Relaxed point defects in AgInS2 (Pna21)

Each is one defect in a periodic cell, named by the atoms that it adds and removes. Nearby atoms may have rearranged, and its site needn't be the most stable one. Unless it was free, the lattice is the bulk crystal's, which may come from another functional.

V in place of one In atom (Ag12In11S24V, charge -1, atomic moments summing to 2.5 μB), relaxed in r2SCAN:
48
Lattice="-7.0493 0 6.7441 0 -8.2986 6.7441 7.0493 8.2986 6.7441" pbc="T T T"
S 0.606 1.063 2.599
Ag -0.65 -1.048 3.394
S -0.377 -5.02 5.893
S -0.588 -1.146 5.909
S -4.02 1.012 5.864
S 3.032 1.008 5.856
S -0.556 3.101 5.945
S 2.907 5.229 5.991
In -2.9 -1.031 6.723
Ag 0.61 0.947 6.737
Ag 4.168 3.109 6.789
V 0.514 -3.04 6.86
S -6.542 -3.145 9.212
S -3.01 -1.003 9.219
S 4.021 -1.002 9.217
S 0.499 5.154 9.238
S 4.001 7.293 9.23
S -2.905 -5.221 9.33
S 0.508 -3.229 9.26
S 0.603 1.039 9.33
S -2.926 3.096 9.328
S 4.148 3.09 9.339
In -4.089 -7.244 10.133
In -4.084 1.036 10.112
In 2.966 1.048 10.105
In -0.571 3.088 10.102
In -0.563 -5.208 10.194
Ag -4.147 -3.12 10.184
Ag 2.857 -3.095 10.19
Ag -0.594 -1.122 10.15
In 6.507 3.118 10.193
Ag 2.885 5.17 10.183
S 3.043 1.032 12.596
S -0.494 3.142 12.589
S -4.308 -3.035 12.706
S -0.629 -1.07 12.714
S 2.936 5.212 12.733
S -0.598 7.263 12.716
Ag -6.433 -7.178 13.525
Ag -3.007 -5.065 13.49
In 0.533 -3.122 13.49
In -3.019 -1.105 13.457
In 4.088 -1.022 13.496
Ag 0.641 1.023 13.519
Ag 4.301 3.103 13.501
In 0.571 5.2 13.49
S 0.608 1.071 16.078
Ag -0.644 -1.034 16.901

V in place of one In atom (Ag12In11S24V, charge +1, atomic moments summing to 0.9 μB), relaxed in r2SCAN:
48
Lattice="-7.0493 0 6.7441 0 -8.2986 6.7441 7.0493 8.2986 6.7441" pbc="T T T"
S 0.624 1.037 2.595
Ag -0.617 -1.047 3.494
S 3.01 1.019 5.85
S -0.547 3.14 5.848
S -0.397 -4.959 5.915
S -4.002 0.99 5.875
S 2.894 5.222 5.951
S -0.564 -1.244 6.064
V 0.548 -3.091 6.742
Ag 0.612 1.017 6.738
In -2.996 -1.083 6.789
Ag 4.151 3.124 6.812
S 0.484 -3.179 8.996
S -6.528 -3.121 9.233
S 4.021 -1.003 9.227
S 0.493 5.155 9.244
S 4.057 7.291 9.246
S -2.906 -5.194 9.349
S -2.989 -1.025 9.272
S 0.598 1.067 9.315
S -2.941 3.12 9.322
S 4.153 3.098 9.372
In -4.064 -7.265 10.125
In -0.544 -5.224 10.103
Ag -0.553 -1.084 10.134
In -4.056 1.049 10.105
In 2.957 1.053 10.12
In -0.58 3.108 10.129
In 6.52 3.124 10.115
Ag -4.16 -3.13 10.218
Ag 2.821 -3.073 10.154
Ag 2.874 5.194 10.158
S 3.032 1.018 12.615
S -0.508 3.142 12.613
S -0.644 -1.101 12.685
S 2.925 5.181 12.71
S -0.593 7.27 12.716
S -4.347 -3.07 12.796
Ag -6.424 -7.194 13.518
Ag -2.946 -5.119 13.501
In 0.548 -3.123 13.516
In -2.994 -1.024 13.492
In 4.092 -1.042 13.498
Ag 0.619 1.006 13.518
Ag 4.225 3.087 13.522
In 0.559 5.199 13.489
S 0.619 1.07 16.101
Ag -0.641 -1.043 16.911
